Relaxed structures from a DFT study of these cases:
- a single Al adatom on graphene
- a 2-atom Al cluster on graphene
- a 3-atom Al cluster on graphene
- a 4-atom Al cluster on graphene
- a 5-atom Al cluster on graphene
- a 6-atom Al cluster on graphene

They can include metastable forms and reference structures, such as a clean host or a free molecule. Learned potentials proposed many of the starting structures, and made any amorphous part.

A slab (Al4C50, net moment 2 μB), relaxed in rev-vdW-DF2:
54
Lattice="12.3195 0 0 6.1598 10.669 0 0 0 18.5679" pbc="T T F"
C 7.392 0.001 1.942
C 0 0 2.02
C 2.464 0 2.021
C 4.929 0 1.981
C 9.855 0 1.98
C 1.232 0.711 2.026
C 3.696 0.711 2.004
C 6.161 0.711 1.951
C 8.623 0.711 1.951
C 11.087 0.711 2.003
C 1.232 2.134 2.027
C 3.696 2.134 2.008
C 6.16 2.134 1.968
C 8.623 2.133 1.966
C 11.087 2.134 2.007
C 2.464 2.845 2.025
C 4.928 2.845 1.996
C 7.392 2.845 1.975
C 9.855 2.845 1.994
C 12.319 2.845 2.024
C 2.464 4.268 2.029
C 4.928 4.267 2.015
C 7.391 4.267 2.003
C 9.855 4.268 2.014
C 12.319 4.268 2.028
C 3.696 4.979 2.026
C 6.16 4.979 2.016
C 8.623 4.979 2.016
C 11.087 4.979 2.025
C 13.552 4.979 2.03
C 3.696 6.401 2.025
C 6.16 6.402 2.027
C 8.623 6.401 2.027
C 11.088 6.402 2.025
C 13.552 6.402 2.022
C 4.927 7.113 2.025
C 7.392 7.113 2.03
C 9.856 7.113 2.025
C 12.32 7.113 2.015
C 14.784 7.113 2.015
C 4.928 8.535 2.017
C 7.392 8.535 2.03
C 9.856 8.535 2.017
C 12.32 8.535 1.993
C 14.783 8.535 1.993
C 6.16 9.247 2.024
C 8.624 9.246 2.025
C 11.088 9.246 1.994
C 13.552 9.247 1.973
C 16.015 9.246 1.994
Al 5.274 0.688 5.602
Al 9.498 1.098 5.601
Al 7.246 2.334 5.743
Al 13.685 10.12 5.72

A slab (Al4C50, net moment 1.3 μB), relaxed in PBEsol:
54
Lattice="12.294 0 0 6.147 10.6469 0 0 0 18.5294" pbc="T T F"
C 2.459 0 2.01
C 4.917 0 2.005
C 1.231 0.709 2.014
C 3.688 0.71 2.009
C 6.145 0.709 2.007
C 8.602 0.702 1.995
C 11.067 0.701 2.013
C 1.233 2.129 2.013
C 3.688 2.129 2.009
C 6.144 2.129 2.01
C 8.594 2.123 2.028
C 11.075 2.123 2.048
C 2.461 2.84 2.007
C 4.916 2.84 2.008
C 7.369 2.84 2.013
C 12.303 2.841 2.019
C 2.46 4.258 1.999
C 4.917 4.258 2.002
C 7.373 4.261 2.009
C 9.835 4.273 2.029
C 12.298 4.261 2.004
C 3.689 4.969 1.996
C 6.147 4.969 2.002
C 8.603 4.975 2.011
C 11.067 4.975 2.004
C 13.525 4.969 1.994
C 3.688 6.388 1.989
C 6.147 6.389 1.997
C 8.605 6.392 2.001
C 11.065 6.391 1.995
C 13.524 6.389 1.986
C 4.918 7.098 1.99
C 7.375 7.099 1.998
C 9.835 7.1 1.999
C 12.296 7.099 1.988
C 14.753 7.097 1.983
C 4.919 8.517 1.989
C 7.377 8.518 1.999
C 9.835 8.518 2
C 12.294 8.517 1.989
C 14.752 8.516 1.98
C 6.147 9.225 1.997
C 8.606 9.227 2.004
C 11.065 9.227 1.998
C 13.524 9.225 1.984
C 15.982 9.225 1.982
C 6.149 10.644 2.008
C 13.522 10.644 1.993
C 15.982 10.641 1.99
C 9.832 2.842 2.063
Al 9.989 2.638 4.327
Al 8.071 1.344 5.571
Al 11.733 3.922 5.778
Al 9.896 2.532 6.907

A slab (Al4C50, net moment 1.5 μB), relaxed in rev-vdW-DF2:
54
Lattice="12.3195 0 0 6.1598 10.669 0 0 0 18.5679" pbc="T T F"
C 2.464 0 2.019
C 4.928 0.001 2.015
C 1.233 0.71 2.013
C 3.696 0.711 2.018
C 6.158 0.711 2.008
C 8.621 0.706 1.992
C 11.09 0.704 2
C 1.235 2.133 2.004
C 3.696 2.133 2.014
C 6.156 2.134 2.009
C 8.613 2.129 2.015
C 11.097 2.128 2.022
C 2.465 2.845 2.007
C 4.926 2.846 2.012
C 7.386 2.846 2.008
C 9.854 2.846 2.049
C 12.326 2.846 1.998
C 2.464 4.267 2.003
C 4.927 4.268 2.012
C 7.39 4.269 2.011
C 9.856 4.28 2.016
C 12.322 4.269 1.991
C 3.696 4.979 2.008
C 6.16 4.979 2.013
C 8.621 4.984 2.009
C 11.091 4.984 1.994
C 13.552 4.979 1.994
C 3.696 6.401 2.006
C 6.16 6.402 2.012
C 8.623 6.404 2.009
C 11.088 6.404 1.999
C 13.552 6.402 1.997
C 4.928 7.112 2.009
C 7.391 7.114 2.012
C 9.856 7.114 2.01
C 12.321 7.114 1.999
C 14.783 7.112 2.001
C 4.928 8.534 2.004
C 7.392 8.535 2.013
C 9.856 8.536 2.016
C 12.319 8.536 2.005
C 14.782 8.534 1.997
C 6.16 9.244 2.007
C 8.624 9.246 2.018
C 11.088 9.247 2.014
C 13.552 9.245 1.998
C 16.015 9.245 1.995
C 6.162 10.666 2.005
C 13.549 10.667 1.997
C 16.015 10.665 1.99
Al 10.006 2.717 4.425
Al 8.21 1.242 5.693
Al 11.785 4.116 5.774
Al 10.032 2.595 6.984

A slab (Al5C50), relaxed in r2SCAN+rVV10:
55
Lattice="12.2745 0 0 6.1372 10.63 0 0 0 18.5" pbc="T T F"
C 0.002 0.002 1.983
C 2.454 0.004 1.989
C 4.911 0.005 2.026
C 7.369 0.004 1.993
C 9.822 0.002 1.986
C 1.225 0.708 1.986
C 3.677 0.71 2.003
C 6.14 0.71 2.006
C 8.592 0.708 1.991
C 11.047 0.709 1.993
C 1.231 2.125 1.995
C 3.683 2.127 1.997
C 6.138 2.127 2.001
C 8.591 2.125 2.001
C 11.049 2.126 2.008
C 2.454 2.833 1.993
C 4.907 2.833 1.999
C 7.362 2.832 2
C 9.816 2.829 2.015
C 12.276 2.83 2.009
C 9.812 4.244 2.03
C 12.284 4.244 2.021
C 2.458 4.252 1.989
C 4.91 4.252 1.99
C 7.363 4.251 1.997
C 3.682 4.961 1.983
C 6.133 4.96 1.988
C 8.583 4.955 2.007
C 13.506 4.957 1.997
C 3.686 6.378 1.974
C 6.136 6.377 1.977
C 8.583 6.377 2.006
C 11.049 6.382 2.046
C 13.515 6.378 1.997
C 4.909 7.087 1.97
C 7.359 7.086 1.982
C 9.804 7.091 2.036
C 12.287 7.091 2.033
C 14.733 7.087 1.978
C 4.912 8.505 1.969
C 7.363 8.506 1.974
C 9.813 8.511 2.037
C 12.284 8.512 2.036
C 14.735 8.507 1.977
C 6.135 9.213 1.971
C 8.584 9.216 1.993
C 11.046 9.216 2.048
C 13.508 9.216 1.996
C 15.957 9.214 1.974
C 11.045 4.944 2.054
Al 11.088 6.194 4.229
Al 10.986 9.83 5.006
Al 9.149 7.966 5.273
Al 12.913 8.065 5.284
Al 11.059 6.679 6.58

A slab (Al5C50), relaxed in r2SCAN+rVV10:
55
Lattice="12.2745 0 0 6.1372 10.63 0 0 0 18.5" pbc="T T F"
C 0.002 0 1.977
C 2.452 0 1.987
C 9.826 0 1.99
C 1.224 0.708 1.983
C 3.67 0.71 2.009
C 8.601 0.71 2.016
C 11.048 0.709 1.985
C 1.228 2.126 1.991
C 3.679 2.13 2.006
C 6.139 2.146 2.046
C 8.599 2.131 2.014
C 11.05 2.126 1.994
C 2.452 2.834 1.995
C 4.902 2.843 2.021
C 7.369 2.843 2.028
C 9.82 2.834 2.001
C 12.273 2.833 1.994
C 2.457 4.254 1.991
C 4.909 4.258 2.004
C 7.367 4.258 2.008
C 9.821 4.254 1.996
C 12.277 4.252 1.996
C 3.678 4.961 1.99
C 6.135 4.963 2.001
C 8.593 4.962 1.994
C 11.045 4.958 1.993
C 13.501 4.957 1.99
C 3.685 6.379 1.979
C 6.139 6.38 1.987
C 8.592 6.379 1.981
C 11.045 6.375 1.993
C 13.508 6.375 1.992
C 4.908 7.085 1.979
C 7.363 7.085 1.98
C 9.816 7.082 1.981
C 12.274 7.08 2.016
C 14.73 7.082 1.98
C 4.912 8.505 1.972
C 7.365 8.505 1.974
C 9.815 8.5 1.994
C 12.277 8.5 2.043
C 14.737 8.5 1.992
C 6.135 9.212 1.973
C 8.587 9.21 1.979
C 11.038 9.204 2.036
C 13.508 9.204 2.038
C 15.959 9.211 1.977
C 11.034 10.626 2.045
C 13.518 10.626 2.048
C 6.135 0.709 2.062
Al 6.14 0.718 4.258
Al 12.322 7.741 5.003
Al 10.409 9.515 5.308
Al 14.19 9.561 5.313
Al 6.146 0.237 6.609

A slab (Al5C50), relaxed in r2SCAN+rVV10:
55
Lattice="12.2745 0 0 6.1372 10.63 0 0 0 18.5" pbc="T T F"
C 7.369 -0.001 1.974
C 9.821 0.001 2
C 3.682 0.695 2.022
C 6.143 0.703 1.973
C 8.593 0.708 1.989
C 11.044 0.708 2.011
C 3.676 2.127 2.018
C 6.15 2.125 2.006
C 8.596 2.126 1.996
C 11.045 2.126 1.999
C 13.493 2.129 2.035
C 2.44 2.842 2.019
C 4.918 2.842 2.037
C 7.369 2.835 2.008
C 9.819 2.835 1.996
C 12.266 2.837 1.999
C 4.914 4.267 2.016
C 7.368 4.255 2.015
C 9.821 4.252 1.996
C 12.273 4.254 1.982
C 14.726 4.261 1.992
C 3.68 4.968 1.993
C 6.138 4.965 2.015
C 8.59 4.959 2.005
C 11.044 4.96 1.984
C 13.497 4.964 1.982
C 6.138 6.382 2.008
C 8.594 6.378 2.002
C 11.051 6.378 1.979
C 13.503 6.382 1.976
C 15.957 6.382 1.993
C 4.909 7.087 2.004
C 7.365 7.085 2.007
C 9.819 7.084 1.986
C 12.273 7.086 1.972
C 14.726 7.088 1.984
C 4.911 8.505 2.01
C 7.364 8.501 2.013
C 9.822 8.5 1.982
C 12.279 8.504 1.966
C 14.732 8.505 1.984
C 6.136 9.208 2.021
C 8.591 9.204 2.011
C 11.049 9.208 1.969
C 13.502 9.211 1.972
C 15.955 9.212 1.999
C 6.136 10.628 2.03
C 8.589 10.621 2.045
C 11.057 10.622 1.975
C 1.221 0.705 2.051
Al 4.123 2.098 4.162
Al 0.77 0.819 5.167
Al 9.247 10.273 5.214
Al 14.113 3.213 5.279
Al 3.757 1.841 6.506

A slab (Al5C50, net moment 1 μB), relaxed in r2SCAN+rVV10:
55
Lattice="12.2745 0 0 6.1372 10.63 0 0 0 18.5" pbc="T T F"
C 0 0 2.004
C 2.455 0 1.998
C 4.91 0 2.011
C 7.365 0 2.021
C 9.82 0 2.016
C 1.227 0.709 1.989
C 3.682 0.708 1.997
C 6.137 0.709 2.016
C 8.592 0.709 2.019
C 11.047 0.709 2.004
C 1.227 2.127 1.966
C 3.682 2.127 1.982
C 6.138 2.126 2.01
C 8.592 2.126 2.016
C 11.047 2.126 1.991
C 2.454 2.836 1.958
C 4.91 2.836 1.992
C 7.365 2.835 2.015
C 9.82 2.834 2.004
C 12.274 2.834 1.969
C 2.455 4.252 1.954
C 4.91 4.253 1.989
C 7.365 4.252 2.014
C 9.82 4.252 2.004
C 12.275 4.252 1.965
C 3.682 4.961 1.975
C 6.137 4.961 2.007
C 8.592 4.961 2.014
C 11.047 4.96 1.988
C 13.502 4.959 1.957
C 3.683 6.378 1.989
C 6.137 6.378 2.012
C 8.592 6.378 2.016
C 11.047 6.378 1.998
C 13.502 6.377 1.981
C 4.91 7.086 2.006
C 7.365 7.087 2.018
C 9.819 7.086 2.013
C 12.274 7.087 1.996
C 14.73 7.087 1.991
C 4.91 8.504 2.014
C 7.365 8.504 2.016
C 9.819 8.504 2.015
C 12.274 8.504 2.011
C 14.73 8.504 2.009
C 6.137 9.213 2.014
C 8.592 9.213 2.013
C 11.047 9.213 2.015
C 13.502 9.213 2.015
C 15.957 9.213 2.015
Al 3.596 2.072 5.442
Al 13.427 6.367 5.436
Al 13.299 2.028 5.65
Al 12.074 4.18 5.646
Al 2.554 4.322 5.792

A slab (Al5C50, net moment 1 μB), relaxed in r2SCAN+rVV10:
55
Lattice="12.2745 0 0 6.1372 10.63 0 0 0 18.5" pbc="T T F"
C 0 -0.001 1.985
C 2.456 -0.001 1.956
C 4.91 0.001 1.976
C 7.365 0 2.003
C 9.819 0 2.011
C 1.228 0.708 1.978
C 3.682 0.709 1.971
C 6.137 0.709 1.996
C 8.592 0.709 2.013
C 11.047 0.709 2.004
C 1.228 2.127 1.996
C 3.682 2.126 1.994
C 6.137 2.126 2.008
C 8.592 2.126 2.017
C 11.047 2.126 2.011
C 2.455 2.835 2.001
C 4.91 2.834 2.008
C 7.365 2.835 2.016
C 9.819 2.835 2.018
C 12.274 2.835 2.009
C 2.455 4.252 2.015
C 4.91 4.252 2.016
C 7.365 4.252 2.014
C 9.819 4.252 2.015
C 12.274 4.252 2.016
C 3.682 4.96 2.018
C 6.137 4.96 2.013
C 8.592 4.961 2.008
C 11.047 4.961 2.014
C 13.502 4.96 2.018
C 3.683 6.378 2.018
C 6.138 6.378 2.003
C 8.592 6.378 1.99
C 11.047 6.378 2.002
C 13.502 6.378 2.016
C 4.91 7.086 2.009
C 7.365 7.086 1.985
C 9.819 7.087 1.984
C 12.275 7.086 2.004
C 14.729 7.086 2.017
C 4.91 8.504 2.002
C 7.365 8.504 1.969
C 9.819 8.505 1.96
C 12.275 8.504 1.992
C 14.73 8.504 2.012
C 6.137 9.212 1.982
C 8.593 9.213 1.95
C 11.047 9.213 1.972
C 13.503 9.213 2.002
C 15.957 9.213 2.011
Al 1.011 0.9 5.444
Al 11.749 9.764 5.473
Al 9.802 8.084 5.638
Al 7.492 8.978 5.635
Al 3.38 0.204 5.861

A slab (Al5C50, net moment 0.2 μB), relaxed in r2SCAN+rVV10:
55
Lattice="12.2745 0 0 6.1372 10.63 0 0 0 18.5" pbc="T T F"
C 9.819 0 1.997
C 1.224 0.707 2.03
C 3.683 0.695 2.025
C 6.144 0.704 1.988
C 8.594 0.709 1.993
C 11.045 0.71 2.002
C 3.677 2.124 2.038
C 6.148 2.123 2.018
C 8.595 2.125 2
C 11.045 2.126 1.994
C 13.494 2.128 2.018
C 2.443 2.842 2.018
C 4.921 2.842 2.049
C 7.37 2.835 2.015
C 9.82 2.836 1.996
C 12.269 2.837 1.992
C 4.912 4.263 2.024
C 7.367 4.253 2.019
C 9.819 4.252 1.997
C 12.272 4.253 1.98
C 14.725 4.26 1.993
C 3.682 4.967 1.997
C 6.14 4.964 2.019
C 8.592 4.961 2.008
C 11.046 4.961 1.985
C 13.499 4.964 1.978
C 3.683 6.38 1.992
C 6.138 6.381 2.008
C 8.592 6.378 2.002
C 11.047 6.378 1.981
C 13.502 6.38 1.975
C 4.911 7.088 2.001
C 7.365 7.087 2.004
C 9.819 7.086 1.989
C 12.274 7.086 1.974
C 14.729 7.087 1.983
C 4.91 8.504 2.002
C 7.363 8.502 2.003
C 9.819 8.501 1.985
C 12.277 8.502 1.973
C 14.73 8.504 1.985
C 6.137 9.211 2.007
C 8.591 9.207 2.001
C 11.049 9.209 1.977
C 13.503 9.21 1.978
C 15.957 9.213 1.996
C 8.588 10.622 2.025
C 11.054 10.622 1.988
C 13.505 10.628 1.984
C 18.409 10.629 2.013
Al 4.03 2.158 4.245
Al 0.844 0.805 5.251
Al 14.062 3.256 5.408
Al 9.382 10.353 5.378
Al 3.757 1.98 6.627

A slab (Al5C50, net moment 0.2 μB), relaxed in r2SCAN+rVV10:
55
Lattice="12.2745 0 0 6.1372 10.63 0 0 0 18.5" pbc="T T F"
C 2.455 0.003 1.979
C 4.911 -0.001 1.984
C 7.365 0 1.987
C 9.819 0.004 1.985
C 12.274 0.004 1.98
C 1.229 0.71 1.977
C 3.683 0.708 1.977
C 6.138 0.707 1.983
C 8.591 0.709 1.984
C 11.046 0.711 1.983
C 1.226 2.126 1.979
C 3.681 2.123 1.977
C 6.138 2.122 1.983
C 8.593 2.125 1.986
C 11.046 2.128 1.986
C 2.454 2.831 1.983
C 4.91 2.829 1.988
C 7.365 2.829 1.991
C 9.819 2.834 1.99
C 12.273 2.835 1.986
C 4.909 4.241 2.026
C 7.368 4.245 2.008
C 14.725 4.25 2.005
C 9.819 4.252 1.996
C 12.273 4.252 1.992
C 6.14 4.944 2.037
C 3.676 4.956 2.042
C 8.595 4.959 2.005
C 11.047 4.962 1.995
C 13.498 4.961 1.997
C 8.601 6.378 2.013
C 11.049 6.377 1.997
C 13.498 6.376 2.002
C 7.38 7.094 2.03
C 9.824 7.088 2.001
C 12.274 7.087 1.997
C 14.723 7.088 2.018
C 7.371 8.511 2.003
C 9.822 8.505 1.997
C 12.275 8.503 1.997
C 14.728 8.506 2.002
C 17.182 8.519 2.013
C 6.138 9.222 1.992
C 8.596 9.215 1.992
C 11.049 9.213 1.992
C 13.502 9.213 1.994
C 15.954 9.219 1.996
C 6.144 6.373 2.07
C 15.945 6.375 2.051
C 4.9 7.095 2.072
Al 5.82 6.781 4.235
Al 3.509 4.311 5.198
Al 15.581 6.915 5.433
Al 6.119 4.316 5.468
Al 5.641 6.638 6.623

A slab (Al5C50, net moment 1 μB), relaxed in PBEsol:
55
Lattice="12.294 0 0 6.147 10.6469 0 0 0 18.5294" pbc="T T F"
C -0.001 0 2.005
C 2.458 -0.001 2.003
C 4.918 -0.001 2.013
C 7.376 0 2.018
C 9.835 0 2.012
C 1.229 0.71 1.997
C 3.688 0.709 2.005
C 6.147 0.71 2.015
C 8.606 0.71 2.014
C 11.064 0.71 2.004
C 1.229 2.13 1.982
C 3.688 2.13 1.996
C 6.147 2.13 2.01
C 8.606 2.129 2.012
C 11.064 2.129 1.996
C 2.458 2.841 1.976
C 4.918 2.84 1.999
C 7.377 2.839 2.012
C 9.835 2.839 2.004
C 12.294 2.839 1.984
C 2.459 4.259 1.971
C 4.918 4.259 1.994
C 7.377 4.259 2.01
C 9.835 4.258 2.005
C 12.294 4.258 1.982
C 3.689 4.968 1.986
C 6.147 4.969 2.005
C 8.606 4.969 2.011
C 11.065 4.969 1.997
C 13.524 4.968 1.976
C 3.689 6.388 1.994
C 6.147 6.388 2.008
C 8.605 6.388 2.012
C 11.064 6.388 2.003
C 13.524 6.388 1.995
C 4.918 7.098 2.005
C 7.376 7.098 2.013
C 9.835 7.098 2.011
C 12.293 7.098 2.005
C 14.755 7.099 1.999
C 4.918 8.517 2.01
C 7.376 8.517 2.012
C 9.835 8.517 2.013
C 12.294 8.518 2.013
C 14.753 8.518 2.01
C 6.147 9.227 2.011
C 8.605 9.227 2.011
C 11.064 9.227 2.014
C 13.523 9.227 2.014
C 15.982 9.228 2.012
Al 3.574 2.067 5.374
Al 13.428 6.357 5.368
Al 13.289 2.014 5.615
Al 12.064 4.167 5.611
Al 2.528 4.311 5.751

A slab (Al5C50, net moment 1 μB), relaxed in rev-vdW-DF2:
55
Lattice="12.3195 0 0 6.1598 10.669 0 0 0 18.5679" pbc="T T F"
C -0.001 0 2.012
C 2.464 0 2.004
C 4.928 0 2.016
C 7.392 -0.001 2.028
C 9.856 0 2.024
C 1.232 0.712 1.995
C 3.696 0.711 2.002
C 6.16 0.711 2.022
C 8.624 0.711 2.027
C 11.087 0.712 2.011
C 1.232 2.134 1.971
C 3.696 2.135 1.988
C 6.16 2.134 2.017
C 8.624 2.134 2.024
C 11.087 2.134 1.997
C 2.463 2.846 1.962
C 4.929 2.846 1.998
C 7.392 2.845 2.024
C 9.856 2.845 2.011
C 12.319 2.845 1.975
C 2.465 4.268 1.959
C 4.928 4.269 1.996
C 7.391 4.268 2.024
C 9.855 4.267 2.012
C 12.32 4.267 1.97
C 3.696 4.98 1.982
C 6.159 4.979 2.016
C 8.623 4.979 2.024
C 11.088 4.978 1.995
C 13.552 4.977 1.961
C 3.696 6.402 1.995
C 6.16 6.402 2.023
C 8.624 6.401 2.027
C 11.087 6.401 2.004
C 13.551 6.4 1.987
C 4.928 7.113 2.016
C 7.392 7.113 2.03
C 9.856 7.113 2.021
C 12.318 7.113 2.001
C 14.784 7.112 1.997
C 4.928 8.535 2.023
C 7.392 8.536 2.027
C 9.856 8.535 2.024
C 12.319 8.536 2.016
C 14.784 8.535 2.016
C 6.16 9.246 2.024
C 8.624 9.247 2.021
C 11.087 9.247 2.021
C 13.552 9.246 2.021
C 16.015 9.246 2.023
Al 3.581 2.055 5.404
Al 13.44 6.377 5.4
Al 13.289 1.997 5.612
Al 12.056 4.161 5.61
Al 2.517 4.311 5.757

A slab (Al5C50), relaxed in PBEsol:
55
Lattice="12.294 0 0 6.147 10.6469 0 0 0 18.5294" pbc="T T F"
C 9.833 0 1.985
C 6.155 0.705 1.98
C 8.606 0.711 1.967
C 11.059 0.712 2.017
C 6.158 2.127 1.999
C 8.609 2.129 1.967
C 11.06 2.131 1.999
C 4.93 2.847 2.046
C 7.381 2.84 1.979
C 9.835 2.841 1.97
C 12.285 2.846 2.025
C 4.921 4.27 2.01
C 7.378 4.259 1.981
C 9.834 4.26 1.966
C 12.29 4.261 1.982
C 14.749 4.269 2.027
C 3.689 4.976 2
C 6.15 4.972 1.988
C 8.606 4.969 1.971
C 11.062 4.97 1.962
C 13.52 4.973 1.993
C 3.688 6.39 1.98
C 6.147 6.391 1.982
C 8.606 6.388 1.976
C 11.064 6.388 1.958
C 13.523 6.391 1.967
C 4.919 7.098 1.982
C 7.377 7.098 1.987
C 9.835 7.096 1.969
C 12.294 7.097 1.957
C 14.752 7.099 1.971
C 4.917 8.517 1.994
C 7.374 8.514 2.018
C 9.836 8.513 1.992
C 12.297 8.515 1.96
C 14.754 8.517 1.968
C 6.145 9.222 2.027
C 8.607 9.217 2.044
C 11.068 9.223 1.985
C 13.525 9.225 1.962
C 15.982 9.227 1.983
C 11.074 10.638 2.012
C 13.526 10.644 1.963
C 1.224 0.708 2.142
C 3.693 0.697 2.09
C 3.686 2.129 2.078
C 13.514 2.137 2.118
C 2.45 2.85 2.092
C 8.607 10.636 2.125
C 18.434 10.644 2.068
Al 4.062 2.146 4.257
Al 0.672 0.642 4.768
Al 13.876 3.088 5.096
Al 9.217 10.296 5.088
Al 3.445 1.844 6.563

A slab (Al5C50), relaxed in rev-vdW-DF2:
55
Lattice="12.3195 0 0 6.1598 10.669 0 0 0 18.5679" pbc="T T F"
C 9.855 -0.001 2.003
C 3.698 0.7 2.047
C 6.166 0.707 1.985
C 8.626 0.711 1.993
C 11.084 0.713 2.01
C 6.171 2.131 2.007
C 8.626 2.132 1.996
C 11.084 2.135 1.996
C 13.542 2.139 2.047
C 7.396 2.846 2.004
C 9.855 2.846 1.994
C 12.313 2.849 2
C 2.453 2.854 2.04
C 4.939 2.851 2.039
C 4.931 4.278 2.014
C 7.393 4.269 2.011
C 9.855 4.268 1.997
C 12.316 4.27 1.985
C 14.78 4.276 2.003
C 3.696 4.985 1.998
C 6.162 4.982 2.011
C 8.624 4.979 2.007
C 11.085 4.98 1.988
C 13.548 4.982 1.989
C 6.16 6.404 2.008
C 8.624 6.402 2.006
C 11.088 6.401 1.988
C 13.551 6.404 1.987
C 16.015 6.403 1.998
C 4.928 7.113 2.006
C 7.392 7.112 2.009
C 9.856 7.111 1.996
C 12.319 7.112 1.984
C 14.782 7.114 1.995
C 4.927 8.534 2.012
C 7.39 8.532 2.015
C 9.856 8.532 1.996
C 12.322 8.534 1.983
C 14.784 8.535 1.997
C 6.16 9.242 2.021
C 8.624 9.24 2.02
C 11.09 9.242 1.988
C 13.552 9.245 1.988
C 16.015 9.245 2.005
C 11.095 10.661 1.997
C 13.554 10.668 1.986
C 18.476 10.666 2.035
C 1.228 0.71 2.067
C 3.691 2.134 2.052
C 8.622 10.66 2.06
Al 4.066 2.18 4.293
Al 0.697 0.685 4.964
Al 9.31 10.326 5.238
Al 13.95 3.174 5.265
Al 3.579 1.908 6.651

A slab (Al6C50), relaxed in r2SCAN+rVV10:
56
Lattice="12.2745 0 0 6.1372 10.63 0 0 0 18.5" pbc="T T F"
C -0.001 -0.001 2.008
C 2.454 -0.001 2.007
C 4.909 0 2.011
C 7.364 -0.001 2.014
C 9.819 -0.001 2.012
C 1.228 0.709 2.001
C 3.683 0.709 2.006
C 6.138 0.709 2.014
C 8.593 0.709 2.014
C 11.048 0.709 2.007
C 1.227 2.125 1.987
C 3.682 2.125 1.998
C 6.137 2.126 2.013
C 8.591 2.126 2.014
C 11.046 2.125 1.999
C 2.456 2.834 1.983
C 4.911 2.835 2.004
C 7.366 2.835 2.013
C 9.82 2.835 2.005
C 12.275 2.834 1.985
C 2.454 4.251 1.977
C 4.91 4.252 1.997
C 7.364 4.252 2.01
C 9.819 4.252 1.998
C 12.273 4.252 1.977
C 3.684 4.962 1.983
C 6.138 4.961 2.006
C 8.593 4.961 2.006
C 11.047 4.962 1.982
C 13.503 4.961 1.973
C 3.682 6.378 1.986
C 6.137 6.378 2.006
C 8.591 6.378 2.006
C 11.045 6.378 1.985
C 13.502 6.378 1.978
C 4.911 7.088 2
C 7.366 7.087 2.01
C 9.82 7.087 2
C 12.274 7.088 1.984
C 14.731 7.088 1.984
C 4.909 8.504 2.007
C 7.364 8.504 2.011
C 9.819 8.504 2.006
C 12.273 8.504 1.998
C 14.729 8.504 2
C 6.138 9.213 2.011
C 8.593 9.213 2.01
C 11.047 9.213 2.006
C 13.503 9.213 2.005
C 15.958 9.213 2.007
Al 12.338 3.835 5.419
Al 2.841 4.529 5.425
Al 13.081 6.545 5.413
Al 13.957 3.38 7.404
Al 11.879 5.422 7.383
Al 14.706 6.12 7.398

A slab (Al6C50), relaxed in r2SCAN+rVV10:
56
Lattice="12.2745 0 0 6.1372 10.63 0 0 0 18.5" pbc="T T F"
C 0 0 2.015
C 2.455 0 2.011
C 4.909 0 1.993
C 7.365 0.001 1.984
C 9.821 0 1.997
C 1.227 0.709 2.015
C 3.681 0.709 1.997
C 6.137 0.71 1.976
C 8.593 0.709 1.985
C 11.047 0.709 2.006
C 1.227 2.126 2.014
C 3.682 2.126 1.992
C 6.137 2.127 1.965
C 8.592 2.127 1.978
C 11.047 2.126 2.006
C 2.455 2.835 2.006
C 4.909 2.834 1.978
C 7.365 2.834 1.965
C 9.82 2.834 1.992
C 12.274 2.835 2.014
C 2.455 4.252 2.006
C 4.909 4.252 1.985
C 7.365 4.251 1.976
C 9.82 4.251 1.997
C 12.274 4.252 2.015
C 3.681 4.961 1.997
C 6.137 4.96 1.985
C 8.593 4.96 1.993
C 11.047 4.96 2.011
C 13.502 4.961 2.015
C 3.682 6.378 2.001
C 6.138 6.379 1.999
C 8.592 6.379 2.002
C 11.047 6.378 2.014
C 13.502 6.378 2.013
C 4.909 7.087 2.003
C 7.366 7.087 2.004
C 9.82 7.087 2.011
C 12.274 7.086 2.013
C 14.729 7.086 2.007
C 4.91 8.505 2.007
C 7.365 8.504 2.013
C 9.819 8.504 2.011
C 12.274 8.503 2.003
C 14.73 8.503 2.003
C 6.138 9.213 2.014
C 8.592 9.213 2.014
C 11.047 9.212 2.002
C 13.501 9.212 1.998
C 15.957 9.213 2.001
Al 5.522 5.512 5.362
Al 14.115 10.081 5.368
Al 5.624 0.458 5.498
Al 7.877 4.501 5.495
Al 8.027 2.04 5.724
Al 5.479 2.918 5.723

A slab (Al6C50), relaxed in r2SCAN+rVV10:
56
Lattice="12.2745 0 0 6.1372 10.63 0 0 0 18.5" pbc="T T F"
C 2.455 4.252 1.949
C 3.682 4.961 1.949
C 0 0 2.018
C 2.455 0 2.011
C 4.91 0 2.011
C 7.365 0 2.017
C 9.82 0 2.021
C 1.228 0.708 2.008
C 3.682 0.709 2.001
C 6.137 0.709 2.01
C 8.592 0.709 2.02
C 11.047 0.708 2.018
C 1.228 2.125 1.987
C 3.681 2.126 1.979
C 6.138 2.126 1.998
C 8.592 2.126 2.017
C 11.047 2.125 2.012
C 2.454 2.835 1.967
C 4.909 2.835 1.978
C 7.365 2.834 2.005
C 9.82 2.834 2.016
C 12.275 2.833 1.994
C 4.908 4.252 1.964
C 7.365 4.251 2.003
C 9.819 4.252 2.013
C 12.275 4.252 1.989
C 6.137 4.961 1.988
C 8.592 4.961 2.013
C 11.046 4.962 2.003
C 13.504 4.961 1.965
C 3.682 6.378 1.967
C 6.137 6.379 1.995
C 8.592 6.378 2.015
C 11.047 6.379 2.004
C 13.502 6.378 1.978
C 4.909 7.087 1.988
C 7.365 7.087 2.011
C 9.82 7.087 2.016
C 12.274 7.087 1.997
C 14.73 7.087 1.979
C 4.91 8.504 2.008
C 7.365 8.504 2.018
C 9.819 8.504 2.019
C 12.274 8.504 2.009
C 14.73 8.504 2.002
C 6.137 9.213 2.018
C 8.592 9.213 2.02
C 11.047 9.213 2.016
C 13.503 9.213 2.011
C 15.957 9.213 2.012
Al 12.141 4.154 5.396
Al 6.336 5.161 5.395
Al 4.805 3.108 5.525
Al 13.67 6.207 5.529
Al 2.373 3.518 5.77
Al 3.826 5.793 5.774
